Relaxed structures from a DFT study of N on Se's site beside a vacancy of Se across the layer in free-standing monolayer 2H-WSe2

They can include metastable forms and reference structures, such as a clean host or a free molecule. Learned potentials proposed many of the starting structures, and made any amorphous part.

A slab (NSe70W36, charge -1, net moment 2 μB), relaxed in r2SCAN+rVV10:
107
Lattice="19.7951 0 0 -9.8975 17.143 0 0 0 19" pbc="T T F"
Se 3.24 1.913 7.818
Se 6.584 1.903 7.821
Se 9.898 1.903 7.828
Se 13.212 1.903 7.824
Se 16.554 1.913 7.82
Se -1.629 4.706 7.819
Se 1.629 4.707 7.818
Se 4.935 4.753 7.837
Se 8.244 4.758 7.824
Se 11.552 4.758 7.825
Se 14.86 4.753 7.839
Se -3.292 7.606 7.823
Se 0 7.599 7.834
Se 3.292 7.607 7.821
Se 6.594 7.616 7.824
Se 9.898 7.618 7.827
Se 13.201 7.616 7.825
Se -4.949 10.475 7.828
Se -1.649 10.471 7.825
Se 1.649 10.471 7.825
Se 4.949 10.476 7.828
Se 8.247 10.48 7.824
Se 11.548 10.48 7.824
Se -6.605 13.345 7.822
Se -3.303 13.335 7.824
Se 0 13.333 7.827
Se 3.303 13.336 7.826
Se 6.605 13.345 7.823
Se 9.897 13.348 7.838
Se -8.286 16.235 7.819
Se -4.966 16.2 7.834
Se -1.654 16.192 7.824
Se 1.655 16.192 7.826
Se 4.966 16.2 7.836
Se 8.285 16.235 7.82
W 0 0.006 9.516
W 3.272 0.014 9.494
W 6.594 0.004 9.49
W 13.201 0.004 9.492
W 16.523 0.015 9.496
W 4.931 2.838 9.489
W 14.864 2.838 9.492
W -1.644 2.854 9.515
W 1.644 2.854 9.513
W 8.239 2.853 9.488
W 11.557 2.853 9.489
W -3.275 5.707 9.491
W 0 5.683 9.494
W 3.275 5.708 9.489
W 6.596 5.712 9.488
W 9.898 5.709 9.488
W 13.199 5.712 9.49
W -4.941 8.564 9.489
W -1.652 8.565 9.49
W 1.652 8.565 9.49
W 4.942 8.564 9.488
W 8.244 8.573 9.487
W 11.551 8.573 9.488
W -6.6 11.437 9.488
W -3.297 11.429 9.488
W 0 11.425 9.488
W 3.297 11.429 9.488
W 6.6 11.437 9.489
W 9.898 11.43 9.489
W -8.241 14.308 9.49
W -4.955 14.286 9.49
W -1.652 14.287 9.488
W 1.652 14.287 9.489
W 4.955 14.286 9.492
W 8.241 14.308 9.491
W 0 17.139 9.489
N 0 1.904 9.985
Se 9.897 1.904 11.148
Se 4.938 4.755 11.142
Se 14.857 4.755 11.145
Se 0 7.602 11.149
Se 9.897 7.618 11.148
Se -4.949 10.475 11.148
Se 4.949 10.475 11.148
Se 9.898 13.344 11.144
Se -4.963 16.198 11.148
Se 3.262 1.902 11.18
Se 6.587 1.904 11.156
Se 13.208 1.904 11.159
Se 16.534 1.902 11.182
Se -1.628 4.73 11.181
Se 1.63 4.731 11.18
Se 8.245 4.758 11.151
Se 11.55 4.759 11.152
Se -3.293 7.609 11.158
Se 3.294 7.608 11.157
Se 6.595 7.617 11.151
Se 13.2 7.617 11.152
Se -1.649 10.472 11.153
Se 1.649 10.472 11.153
Se 8.247 10.479 11.152
Se 11.548 10.479 11.152
Se -6.604 13.342 11.157
Se -3.302 13.335 11.152
Se 0 13.333 11.15
Se 3.302 13.334 11.153
Se 6.604 13.342 11.158
Se -8.264 16.223 11.181
Se -1.653 16.191 11.152
Se 1.652 16.191 11.154
Se 4.963 16.198 11.151
Se 8.265 16.222 11.182

A slab (NSe70W36, charge -1), relaxed in r2SCAN+rVV10:
107
Lattice="19.7951 0 0 -9.8975 17.143 0 0 0 19" pbc="T T F"
Se 3.185 1.912 7.849
Se 6.561 1.906 7.835
Se 9.897 1.905 7.836
Se 13.233 1.906 7.834
Se 16.61 1.911 7.848
Se -1.598 4.659 7.848
Se 1.6 4.658 7.849
Se 4.93 4.751 7.829
Se 8.241 4.756 7.832
Se 11.554 4.756 7.831
Se 14.866 4.75 7.829
Se -3.282 7.587 7.835
Se 0 7.577 7.842
Se 3.282 7.586 7.836
Se 6.59 7.615 7.832
Se 9.897 7.618 7.83
Se 13.205 7.615 7.831
Se -4.949 10.476 7.836
Se -1.649 10.464 7.839
Se 1.649 10.464 7.839
Se 4.949 10.475 7.836
Se 8.246 10.484 7.832
Se 11.548 10.484 7.832
Se -3.31 13.34 7.84
Se 0 13.333 7.839
Se 3.309 13.339 7.839
Se -6.618 13.364 7.835
Se 6.618 13.364 7.835
Se 9.898 13.354 7.829
Se -4.985 16.211 7.842
Se -1.661 16.195 7.839
Se 1.66 16.195 7.839
Se 4.985 16.211 7.841
Se -8.312 16.285 7.849
Se 8.313 16.284 7.848
W 3.254 0.025 9.511
W 6.576 0.005 9.5
W 9.897 0.001 9.498
W 13.218 0.005 9.499
W 16.541 0.025 9.51
W 0 0.241 9.508
W -1.443 2.737 9.507
W 1.44 2.736 9.508
W 4.902 2.859 9.496
W 8.232 2.852 9.495
W 11.563 2.852 9.494
W 14.893 2.858 9.494
W 0 5.663 9.511
W 3.278 5.672 9.496
W 6.587 5.707 9.494
W 9.898 5.71 9.492
W 13.208 5.707 9.493
W 16.518 5.672 9.495
W -1.644 8.55 9.499
W 1.644 8.549 9.5
W -4.937 8.559 9.495
W 4.937 8.56 9.495
W 8.245 8.572 9.493
W 11.55 8.572 9.492
W -6.602 11.444 9.495
W -3.301 11.427 9.499
W 0 11.423 9.501
W 3.301 11.427 9.499
W 6.602 11.444 9.495
W 9.898 11.441 9.493
W -4.965 14.301 9.5
W -1.655 14.288 9.501
W 1.654 14.288 9.5
W 4.965 14.301 9.499
W 8.274 14.324 9.495
W 11.521 14.325 9.495
N -0.002 1.905 10.632
Se 3.197 1.925 11.171
Se 6.564 1.911 11.159
Se 9.898 1.908 11.156
Se 13.231 1.911 11.158
Se 16.598 1.924 11.171
Se -1.616 4.663 11.171
Se 1.616 4.663 11.171
Se 4.932 4.752 11.158
Se 8.242 4.758 11.155
Se 11.554 4.758 11.155
Se 14.864 4.751 11.157
Se -3.288 7.586 11.159
Se 0 7.587 11.164
Se 3.288 7.586 11.159
Se 6.593 7.615 11.156
Se 9.898 7.618 11.154
Se 13.203 7.614 11.155
Se -4.952 10.474 11.156
Se -1.651 10.464 11.16
Se 1.651 10.464 11.16
Se 4.952 10.474 11.156
Se 8.248 10.483 11.155
Se 11.547 10.482 11.155
Se -3.31 13.338 11.16
Se 0 13.333 11.162
Se 3.31 13.338 11.16
Se -6.622 13.359 11.159
Se 6.621 13.359 11.159
Se 9.897 13.352 11.158
Se -4.977 16.206 11.164
Se -1.659 16.197 11.16
Se 1.659 16.197 11.16
Se 4.976 16.206 11.163
Se -8.318 16.268 11.171
Se 8.317 16.268 11.171

A slab (NSe70W36, charge -1, net moment 2 μB), relaxed in r2SCAN+rVV10:
107
Lattice="19.7951 0 0 -9.8975 17.143 0 0 0 19" pbc="T T F"
Se 3.195 1.892 7.823
Se 6.567 1.899 7.814
Se 9.899 1.905 7.821
Se 13.233 1.911 7.824
Se -1.623 4.713 7.823
Se 1.587 4.673 7.824
Se 4.922 4.746 7.81
Se 8.24 4.755 7.813
Se 11.554 4.758 7.82
Se 14.862 4.755 7.832
Se -3.29 7.603 7.828
Se -0.005 7.592 7.831
Se 3.279 7.593 7.814
Se 6.589 7.614 7.813
Se 9.897 7.618 7.819
Se 13.203 7.617 7.824
Se -4.947 10.476 7.83
Se -1.649 10.469 7.828
Se 1.649 10.47 7.822
Se 4.95 10.476 7.82
Se 8.249 10.483 7.819
Se 11.549 10.481 7.824
Se -6.606 13.348 7.828
Se -3.304 13.337 7.828
Se 0.003 13.334 7.825
Se 3.313 13.342 7.821
Se 6.622 13.361 7.823
Se 9.901 13.35 7.831
Se -8.275 16.238 7.822
Se -4.973 16.199 7.831
Se -1.654 16.192 7.823
Se 1.664 16.197 7.821
Se 4.991 16.214 7.829
Se 16.607 1.939 7.851
Se 8.335 16.271 7.85
W 3.264 0.001 9.499
W 6.585 0.002 9.485
W 9.901 0 9.482
W 13.217 0.007 9.485
W 16.544 0.028 9.499
W 0.064 0.108 9.527
W 1.466 2.747 9.469
W 4.904 2.846 9.471
W -1.529 2.857 9.53
W 8.23 2.85 9.477
W 11.56 2.854 9.482
W 14.885 2.857 9.496
W -3.282 5.701 9.494
W -0.017 5.681 9.499
W 3.268 5.679 9.471
W 6.583 5.705 9.472
W 9.893 5.708 9.479
W 13.201 5.712 9.487
W -4.942 8.566 9.491
W -1.647 8.562 9.493
W 1.645 8.558 9.484
W 4.935 8.558 9.476
W 8.241 8.57 9.478
W 11.548 8.571 9.485
W -6.599 11.436 9.49
W -3.297 11.429 9.491
W 0.003 11.426 9.487
W 3.302 11.43 9.481
W 6.602 11.441 9.481
W 9.899 11.433 9.486
W -8.25 14.307 9.493
W -4.955 14.291 9.493
W -1.649 14.288 9.488
W 1.659 14.29 9.483
W 4.966 14.299 9.485
W 8.268 14.319 9.494
N -0.027 1.89 10.402
Se 3.202 1.921 11.14
Se 6.565 1.909 11.142
Se 9.894 1.907 11.14
Se 1.615 4.668 11.14
Se 4.924 4.747 11.129
Se 8.234 4.756 11.137
Se 11.546 4.758 11.145
Se 3.287 7.586 11.141
Se 6.587 7.609 11.137
Se 9.891 7.615 11.141
Se 1.655 10.469 11.146
Se 4.95 10.471 11.139
Se 8.244 10.476 11.144
Se 0.007 13.336 11.148
Se 3.312 13.339 11.144
Se 6.615 13.351 11.149
Se -1.652 16.197 11.147
Se 1.661 16.197 11.145
Se 4.979 16.207 11.147
Se 13.22 1.908 11.15
Se 16.563 1.912 11.18
Se -1.638 4.726 11.19
Se 14.855 4.758 11.152
Se -3.294 7.609 11.158
Se 0.003 7.601 11.154
Se 13.197 7.617 11.151
Se -4.949 10.476 11.152
Se -1.645 10.473 11.153
Se 11.546 10.477 11.15
Se -6.604 13.343 11.158
Se -3.299 13.337 11.153
Se 9.899 13.342 11.151
Se -8.275 16.218 11.188
Se -4.962 16.201 11.155
Se 8.29 16.246 11.177

A slab (NSe70W36, charge -1), relaxed in r2SCAN+rVV10:
107
Lattice="19.7951 0 0 -9.8975 17.143 0 0 0 19" pbc="T T F"
Se 3.157 1.916 7.835
Se 6.552 1.901 7.813
Se 9.898 1.903 7.814
Se 13.243 1.901 7.814
Se 16.638 1.917 7.835
Se 4.92 4.742 7.81
Se 14.875 4.743 7.81
Se -1.595 4.775 7.765
Se 1.594 4.773 7.766
Se 8.238 4.751 7.806
Se 11.558 4.751 7.806
Se -3.288 7.626 7.804
Se 0 7.639 7.815
Se 3.288 7.625 7.804
Se 6.589 7.613 7.809
Se 9.898 7.61 7.814
Se 13.206 7.613 7.81
Se -4.949 10.481 7.823
Se -1.65 10.491 7.82
Se 1.651 10.491 7.82
Se 4.949 10.481 7.823
Se 8.248 10.473 7.825
Se 11.548 10.473 7.825
Se -6.612 13.341 7.835
Se -3.311 13.346 7.827
Se 0.001 13.345 7.824
Se 3.313 13.346 7.827
Se 6.613 13.342 7.835
Se -4.992 16.201 7.838
Se -1.662 16.198 7.819
Se 1.664 16.198 7.819
Se 4.993 16.201 7.838
Se 9.898 13.332 7.858
Se -8.319 16.215 7.862
Se 8.321 16.216 7.863
W -1.485 2.912 9.444
W 1.481 2.908 9.442
W 6.577 0.005 9.484
W 9.898 0.001 9.477
W 13.218 0.006 9.484
W 4.885 2.84 9.476
W 8.226 2.849 9.47
W 11.569 2.849 9.471
W 14.911 2.841 9.477
W -3.269 5.718 9.456
W -0.001 5.729 9.475
W 3.268 5.717 9.455
W 6.583 5.703 9.467
W 9.898 5.699 9.469
W 13.212 5.704 9.467
W -4.939 8.565 9.476
W -1.649 8.582 9.48
W 1.649 8.582 9.48
W 4.939 8.564 9.476
W 8.242 8.559 9.478
W 11.553 8.559 9.478
W -3.299 11.436 9.487
W 0 11.439 9.486
W 3.3 11.436 9.487
W 6.599 11.426 9.491
W 9.898 11.41 9.498
W 13.196 11.425 9.491
W -8.244 14.282 9.519
W -4.961 14.29 9.498
W -1.655 14.295 9.486
W 1.656 14.295 9.486
W 4.962 14.29 9.498
W 8.246 14.283 9.519
W -6.654 17.129 9.513
W 6.655 17.13 9.512
W 9.9 17.088 9.634
N -0.003 1.822 10.105
Se 3.176 1.917 11.142
Se 6.555 1.913 11.138
Se 9.898 1.91 11.13
Se 13.24 1.913 11.138
Se 16.619 1.917 11.142
Se -1.632 4.728 11.132
Se 1.631 4.725 11.13
Se 4.917 4.751 11.119
Se 8.236 4.752 11.13
Se 11.559 4.752 11.13
Se 14.878 4.751 11.12
Se -3.289 7.608 11.14
Se 0 7.629 11.147
Se 3.289 7.607 11.14
Se 6.588 7.601 11.136
Se 9.897 7.6 11.135
Se 13.207 7.602 11.137
Se -4.944 10.466 11.146
Se -1.649 10.483 11.149
Se 1.65 10.483 11.149
Se 4.944 10.466 11.146
Se 0 13.346 11.148
Se -1.657 16.204 11.144
Se 1.658 16.204 11.144
Se 8.243 10.455 11.153
Se 11.552 10.455 11.153
Se -6.594 13.319 11.17
Se -3.301 13.341 11.153
Se 3.302 13.341 11.153
Se 6.595 13.319 11.17
Se 9.898 13.308 11.172
Se -8.236 16.169 11.235
Se -4.967 16.205 11.158
Se 4.969 16.205 11.158
Se 8.237 16.17 11.234

A slab (NSe70W36, charge -1, net moment 2 μB), relaxed in HSE06:
107
Lattice="19.7233 0 0 -9.8616 17.0809 0 0 0 19" pbc="T T F"
Se 3.232 1.908 7.823
Se 6.561 1.898 7.826
Se 9.862 1.898 7.831
Se 13.162 1.897 7.825
Se 16.491 1.908 7.823
Se -1.625 4.692 7.823
Se 1.626 4.692 7.823
Se 4.918 4.737 7.841
Se 8.215 4.742 7.827
Se 11.509 4.742 7.827
Se 14.805 4.737 7.841
Se -3.28 7.58 7.825
Se 0 7.572 7.837
Se 3.281 7.58 7.825
Se 6.571 7.589 7.827
Se 9.862 7.591 7.83
Se 13.153 7.589 7.827
Se -4.931 10.438 7.831
Se -1.643 10.433 7.827
Se 1.643 10.433 7.827
Se 4.931 10.438 7.831
Se 8.218 10.442 7.827
Se 11.506 10.442 7.827
Se -6.581 13.297 7.825
Se -3.291 13.288 7.827
Se 0 13.285 7.829
Se 3.291 13.288 7.827
Se 6.581 13.296 7.825
Se 9.862 13.299 7.841
Se -4.947 16.141 7.837
Se -1.648 16.134 7.827
Se 1.648 16.134 7.827
Se 4.947 16.141 7.837
Se -8.255 16.174 7.823
Se 8.255 16.173 7.823
W 0 0.008 9.518
W 3.263 0.014 9.494
W 6.571 0.004 9.489
W 13.152 0.004 9.489
W 16.461 0.014 9.494
W -1.637 2.843 9.517
W 1.637 2.843 9.518
W 4.915 2.83 9.491
W 8.209 2.844 9.488
W 11.514 2.844 9.488
W 14.808 2.83 9.49
W -3.265 5.688 9.49
W 0 5.665 9.494
W 3.266 5.689 9.49
W 6.573 5.693 9.488
W 9.862 5.689 9.487
W 13.15 5.693 9.488
W -4.924 8.534 9.488
W -1.646 8.535 9.489
W 1.646 8.535 9.489
W 4.925 8.534 9.488
W 8.214 8.542 9.487
W 11.509 8.542 9.487
W -6.577 11.396 9.488
W -3.285 11.388 9.487
W 0 11.384 9.487
W 3.285 11.388 9.487
W 6.577 11.396 9.488
W 9.862 11.388 9.488
W -4.937 14.235 9.489
W -1.646 14.235 9.487
W 1.646 14.235 9.487
W 4.937 14.234 9.489
W -8.212 14.255 9.491
W 8.211 14.255 9.49
W 0 17.078 9.487
N 0 1.897 10
Se 9.862 1.897 11.144
Se 4.921 4.739 11.14
Se 8.216 4.742 11.148
Se 11.508 4.742 11.148
Se 14.802 4.739 11.14
Se 0 7.576 11.144
Se 6.571 7.59 11.148
Se 9.862 7.591 11.144
Se 13.152 7.59 11.148
Se -4.931 10.438 11.144
Se -1.643 10.435 11.148
Se 1.643 10.435 11.148
Se 4.931 10.438 11.144
Se 8.217 10.441 11.148
Se 11.506 10.441 11.148
Se -3.29 13.287 11.148
Se 0 13.285 11.145
Se 3.29 13.287 11.148
Se 9.862 13.295 11.14
Se -4.944 16.139 11.145
Se -1.647 16.133 11.148
Se 1.647 16.133 11.148
Se 4.944 16.139 11.144
Se 3.255 1.895 11.177
Se 6.565 1.897 11.153
Se 13.159 1.897 11.153
Se 16.468 1.895 11.177
Se -1.625 4.718 11.177
Se 1.625 4.719 11.177
Se -3.282 7.583 11.153
Se 3.282 7.583 11.153
Se -6.579 13.293 11.153
Se 6.579 13.293 11.153
Se -8.232 16.16 11.177
Se 8.231 16.16 11.177

A slab (NSe70W36, charge -1), relaxed in HSE06:
107
Lattice="19.7233 0 0 -9.8616 17.0809 0 0 0 19" pbc="T T F"
Se 6.538 1.899 7.84
Se 9.862 1.898 7.84
Se 13.186 1.899 7.839
Se 4.913 4.734 7.832
Se 8.212 4.739 7.835
Se 11.513 4.739 7.835
Se 14.811 4.734 7.832
Se -3.27 7.558 7.84
Se 0.001 7.55 7.846
Se 3.271 7.558 7.84
Se 6.567 7.588 7.835
Se 9.862 7.591 7.834
Se 13.158 7.588 7.835
Se -4.931 10.437 7.84
Se -1.642 10.426 7.844
Se 1.644 10.426 7.844
Se 4.932 10.437 7.84
Se 8.218 10.446 7.835
Se 11.507 10.446 7.835
Se -6.594 13.315 7.84
Se -3.297 13.291 7.844
Se 0.001 13.284 7.843
Se 3.298 13.291 7.844
Se 6.595 13.315 7.84
Se 9.862 13.305 7.832
Se -1.654 16.137 7.844
Se 1.655 16.137 7.843
Se -4.966 16.152 7.846
Se 4.967 16.152 7.846
Se 3.174 1.904 7.853
Se 16.55 1.903 7.852
Se -1.592 4.643 7.853
Se 1.594 4.643 7.853
Se -8.28 16.226 7.853
Se 8.282 16.226 7.853
W 3.245 0.024 9.513
W 6.554 0.005 9.5
W 9.862 0.001 9.499
W 13.171 0.005 9.5
W 16.479 0.024 9.512
W 0.001 0.238 9.51
W -1.438 2.728 9.509
W 1.438 2.728 9.51
W 8.203 2.842 9.495
W 11.521 2.842 9.495
W 4.885 2.851 9.496
W 14.84 2.85 9.496
W 0.001 5.644 9.512
W 3.268 5.65 9.496
W 6.564 5.687 9.493
W 9.862 5.69 9.493
W 13.161 5.687 9.493
W 16.457 5.65 9.496
W -4.919 8.528 9.495
W -1.637 8.519 9.5
W 1.638 8.519 9.5
W 4.92 8.528 9.495
W 8.216 8.541 9.493
W 11.509 8.541 9.493
W -6.578 11.402 9.495
W -3.288 11.386 9.499
W 0.001 11.381 9.501
W 3.29 11.386 9.499
W 6.579 11.402 9.495
W 9.862 11.399 9.493
W -4.946 14.249 9.501
W -1.648 14.236 9.501
W 1.649 14.236 9.501
W 4.947 14.249 9.5
W 8.246 14.271 9.496
W 11.479 14.271 9.496
N 0 1.898 10.628
Se 3.187 1.919 11.168
Se 6.541 1.905 11.155
Se 9.862 1.902 11.152
Se 13.184 1.904 11.155
Se 16.538 1.919 11.167
Se -1.611 4.646 11.167
Se 1.612 4.646 11.168
Se 4.916 4.735 11.155
Se 8.213 4.741 11.152
Se 11.512 4.741 11.152
Se 14.809 4.735 11.155
Se -3.276 7.558 11.155
Se 0.001 7.561 11.162
Se 3.277 7.558 11.155
Se 6.57 7.587 11.152
Se 9.862 7.591 11.151
Se 13.155 7.587 11.152
Se -4.934 10.435 11.153
Se -1.644 10.426 11.157
Se 1.646 10.426 11.157
Se 4.935 10.436 11.153
Se 8.219 10.444 11.152
Se 11.505 10.444 11.152
Se -6.597 13.31 11.155
Se -3.297 13.289 11.157
Se 0.001 13.285 11.159
Se 3.299 13.289 11.157
Se 6.599 13.31 11.155
Se 9.862 13.303 11.155
Se -4.956 16.146 11.162
Se -1.652 16.138 11.157
Se 1.653 16.138 11.157
Se 4.958 16.147 11.162
Se -8.287 16.208 11.168
Se 8.288 16.208 11.167

A slab (NSe70W36, charge -1, net moment 2 μB), relaxed in HSE06:
107
Lattice="19.7233 0 0 -9.8616 17.0809 0 0 0 19" pbc="T T F"
Se 3.187 1.885 7.828
Se 6.544 1.893 7.817
Se 9.863 1.899 7.821
Se 13.183 1.905 7.824
Se 16.541 1.932 7.849
Se -1.617 4.694 7.827
Se 1.585 4.654 7.83
Se 4.907 4.73 7.812
Se 8.211 4.738 7.813
Se 11.512 4.742 7.82
Se 14.809 4.739 7.833
Se -3.278 7.575 7.83
Se -0.004 7.563 7.832
Se 3.268 7.565 7.815
Se 6.566 7.587 7.812
Se 9.862 7.591 7.818
Se 13.155 7.59 7.824
Se -4.929 10.439 7.829
Se -1.643 10.431 7.828
Se 1.643 10.431 7.822
Se 4.933 10.438 7.818
Se 8.22 10.445 7.817
Se 11.508 10.444 7.822
Se -6.582 13.301 7.828
Se -3.292 13.289 7.829
Se 0.002 13.286 7.824
Se 3.3 13.293 7.819
Se 6.598 13.313 7.82
Se 9.866 13.302 7.829
Se -4.955 16.141 7.834
Se -1.649 16.135 7.824
Se 1.657 16.139 7.821
Se -8.242 16.183 7.823
Se 4.971 16.155 7.827
Se 8.303 16.211 7.848
W 3.254 0.003 9.5
W 6.562 0.003 9.484
W 9.865 0.001 9.479
W 13.168 0.007 9.48
W 16.481 0.027 9.492
W 0.063 0.111 9.522
W 1.469 2.735 9.476
W -1.534 2.846 9.531
W 4.889 2.839 9.471
W 8.201 2.842 9.475
W 11.517 2.844 9.479
W 14.828 2.848 9.492
W -3.27 5.679 9.492
W -0.014 5.66 9.499
W 3.26 5.659 9.471
W 6.561 5.685 9.469
W 9.858 5.689 9.475
W 13.153 5.693 9.484
W -4.925 8.535 9.487
W -1.641 8.531 9.49
W 1.64 8.527 9.481
W 4.918 8.528 9.472
W 8.212 8.54 9.473
W 11.506 8.541 9.48
W -6.576 11.396 9.486
W -3.285 11.388 9.488
W 0.003 11.385 9.483
W 3.29 11.389 9.476
W 6.579 11.4 9.475
W 9.863 11.392 9.481
W -4.937 14.24 9.491
W -1.643 14.236 9.484
W 1.652 14.238 9.478
W 4.948 14.247 9.478
W -8.222 14.256 9.489
W 8.239 14.266 9.488
N -0.026 1.886 10.4
Se 3.195 1.918 11.138
Se 6.544 1.903 11.137
Se 9.859 1.901 11.133
Se 13.17 1.901 11.143
Se 1.613 4.653 11.136
Se 4.911 4.733 11.125
Se 8.207 4.741 11.131
Se 11.504 4.742 11.138
Se 14.799 4.741 11.146
Se 0.004 7.574 11.148
Se 3.277 7.561 11.134
Se 6.565 7.584 11.13
Se 9.856 7.589 11.133
Se 13.149 7.59 11.143
Se -4.931 10.439 11.144
Se -1.639 10.435 11.146
Se 1.65 10.432 11.138
Se 4.933 10.434 11.13
Se 8.215 10.44 11.135
Se 11.503 10.44 11.142
Se -3.287 13.289 11.147
Se 0.007 13.288 11.14
Se 3.3 13.29 11.135
Se 6.591 13.303 11.139
Se 9.862 13.294 11.142
Se -1.645 16.138 11.141
Se 1.656 16.138 11.137
Se 4.96 16.147 11.137
Se 16.496 1.903 11.173
Se -1.633 4.712 11.188
Se -3.282 7.582 11.151
Se -6.582 13.295 11.15
Se -4.942 16.141 11.151
Se -8.247 16.16 11.182
Se 8.259 16.186 11.166

A slab (NSe70W36, charge -1), relaxed in HSE06:
107
Lattice="19.7233 0 0 -9.8616 17.0809 0 0 0 19" pbc="T T F"
Se 3.237 1.916 7.829
Se 6.566 1.898 7.822
Se 9.861 1.897 7.827
Se 13.155 1.896 7.818
Se 16.48 1.907 7.817
Se -1.619 4.673 7.841
Se 1.626 4.674 7.845
Se 4.921 4.741 7.843
Se 8.216 4.746 7.826
Se 11.509 4.745 7.826
Se 14.806 4.74 7.841
Se -3.277 7.571 7.835
Se 0.001 7.559 7.849
Se 3.279 7.573 7.834
Se 6.572 7.593 7.83
Se 9.863 7.596 7.831
Se 13.154 7.593 7.83
Se -4.93 10.437 7.836
Se -1.643 10.426 7.834
Se 1.642 10.425 7.834
Se 4.93 10.436 7.834
Se 8.219 10.447 7.829
Se 11.506 10.447 7.83
Se -6.583 13.3 7.829
Se -3.292 13.285 7.83
Se -0.002 13.279 7.831
Se 3.288 13.283 7.827
Se 6.579 13.296 7.825
Se 9.863 13.306 7.839
Se -4.946 16.144 7.836
Se -1.648 16.13 7.826
Se 1.644 16.129 7.824
Se 4.94 16.139 7.831
Se -8.248 16.179 7.814
Se 8.24 16.172 7.806
W 3.267 0.026 9.491
W 6.573 0.005 9.487
W 13.148 0.003 9.484
W 16.454 0.019 9.483
W 19.713 0.014 9.476
W 1.636 2.825 9.548
W 4.927 2.834 9.49
W 8.212 2.845 9.485
W 11.512 2.845 9.484
W 14.797 2.83 9.484
W 18.087 2.813 9.526
W -3.264 5.677 9.499
W 0.005 5.658 9.514
W 3.269 5.682 9.501
W 6.577 5.696 9.49
W 9.863 5.692 9.486
W 13.15 5.694 9.489
W -4.923 8.532 9.493
W -1.644 8.528 9.499
W 1.645 8.529 9.499
W 4.925 8.533 9.492
W 8.216 8.546 9.489
W 11.509 8.546 9.489
W -6.577 11.399 9.491
W -3.285 11.386 9.492
W -0.001 11.38 9.492
W 3.284 11.386 9.49
W 6.576 11.398 9.489
W 9.862 11.396 9.49
W -4.936 14.237 9.49
W -1.647 14.233 9.488
W 1.644 14.233 9.487
W 4.933 14.234 9.487
W -8.215 14.267 9.49
W 8.211 14.262 9.485
W -0.001 17.077 9.485
N 0.006 1.92 10.044
Se 9.862 1.897 11.141
Se 13.152 1.895 11.15
Se 4.932 4.74 11.144
Se 8.22 4.743 11.147
Se 11.507 4.742 11.146
Se 14.797 4.735 11.141
Se 9.863 7.594 11.145
Se -4.932 10.438 11.148
Se 4.932 10.439 11.147
Se 8.219 10.447 11.149
Se -0.001 13.283 11.147
Se 3.289 13.287 11.148
Se 9.86 13.308 11.139
Se -4.944 16.143 11.143
Se -1.646 16.133 11.147
Se 1.645 16.132 11.146
Se 4.941 16.141 11.138
Se 3.275 1.903 11.178
Se 6.573 1.897 11.153
Se 16.454 1.899 11.167
Se -1.624 4.704 11.189
Se 1.634 4.715 11.194
Se -3.283 7.575 11.159
Se 0.001 7.573 11.159
Se 3.286 7.58 11.16
Se 6.575 7.593 11.151
Se 13.151 7.591 11.15
Se -1.644 10.432 11.154
Se 1.644 10.433 11.153
Se 11.505 10.447 11.15
Se -6.583 13.302 11.153
Se -3.291 13.288 11.15
Se 6.579 13.3 11.151
Se -8.239 16.184 11.171
Se 8.233 16.176 11.165

A slab (NSe70W36, charge -2, net moment 1 μB), relaxed in r2SCAN+rVV10:
107
Lattice="19.7951 0 0 -9.8975 17.143 0 0 0 19" pbc="T T F"
Se 6.553 1.905 7.822
Se 9.895 1.903 7.819
Se 13.238 1.901 7.813
Se 16.637 1.913 7.835
Se -1.58 4.683 7.813
Se 1.594 4.693 7.817
Se 4.925 4.747 7.823
Se 14.874 4.745 7.809
Se 8.238 4.755 7.82
Se 11.556 4.754 7.814
Se -3.278 7.593 7.818
Se 0.002 7.595 7.828
Se 3.283 7.594 7.827
Se 6.589 7.615 7.824
Se 9.897 7.618 7.821
Se 13.207 7.616 7.817
Se -4.95 10.479 7.826
Se -1.65 10.471 7.827
Se 1.649 10.469 7.83
Se 4.949 10.476 7.83
Se 8.247 10.483 7.828
Se 11.548 10.485 7.826
Se -3.313 13.342 7.827
Se -0.002 13.334 7.826
Se 3.309 13.339 7.827
Se -6.622 13.365 7.831
Se 6.619 13.359 7.83
Se 9.898 13.352 7.835
Se -4.997 16.214 7.834
Se -1.664 16.195 7.822
Se 1.658 16.193 7.82
Se 4.989 16.207 7.828
Se 8.316 16.264 7.841
Se 3.156 1.93 7.853
Se -8.334 16.275 7.855
W 3.24 0.021 9.503
W 6.576 0.004 9.485
W 9.896 -0.001 9.48
W 13.216 0.002 9.48
W 16.549 0.01 9.497
W -0.023 0.177 9.546
W -1.384 2.759 9.464
W 1.405 2.797 9.493
W 8.23 2.848 9.479
W 11.566 2.847 9.473
W 4.898 2.857 9.49
W 14.899 2.853 9.475
W -3.271 5.676 9.473
W 0.007 5.687 9.497
W 3.276 5.682 9.485
W 6.585 5.706 9.483
W 9.899 5.707 9.478
W 13.214 5.704 9.473
W -4.934 8.56 9.48
W -1.642 8.558 9.487
W 1.643 8.558 9.492
W 4.936 8.561 9.488
W 8.245 8.57 9.485
W 11.553 8.569 9.482
W -6.601 11.443 9.488
W -3.301 11.431 9.487
W -0.001 11.427 9.49
W 3.299 11.431 9.49
W 6.601 11.441 9.49
W 9.897 11.435 9.491
W -4.964 14.301 9.49
W -1.656 14.29 9.486
W 1.653 14.289 9.486
W 4.961 14.299 9.489
W 8.267 14.315 9.499
W 11.523 14.319 9.502
N 0.004 1.892 10.607
Se 6.563 1.908 11.146
Se 9.9 1.907 11.136
Se 13.237 1.908 11.137
Se 16.601 1.92 11.145
Se -1.616 4.665 11.144
Se 14.873 4.745 11.132
Se 4.928 4.75 11.146
Se 8.243 4.754 11.14
Se 11.56 4.753 11.135
Se -3.285 7.583 11.142
Se 6.592 7.611 11.147
Se 9.9 7.612 11.142
Se 13.208 7.607 11.139
Se -4.949 10.471 11.144
Se -1.652 10.47 11.149
Se 4.949 10.474 11.149
Se 11.55 10.476 11.148
Se -3.309 13.341 11.149
Se -0.001 13.338 11.148
Se 3.306 13.342 11.149
Se -4.982 16.212 11.15
Se -1.659 16.199 11.145
Se 1.658 16.199 11.142
Se 4.975 16.21 11.147
Se 3.2 1.919 11.164
Se 1.621 4.681 11.163
Se -0.002 7.598 11.158
Se 3.287 7.591 11.152
Se 1.649 10.471 11.152
Se 8.247 10.477 11.151
Se 9.896 13.345 11.16
Se -6.614 13.354 11.155
Se 6.611 13.353 11.155
Se -8.293 16.248 11.191
Se 8.286 16.241 11.191
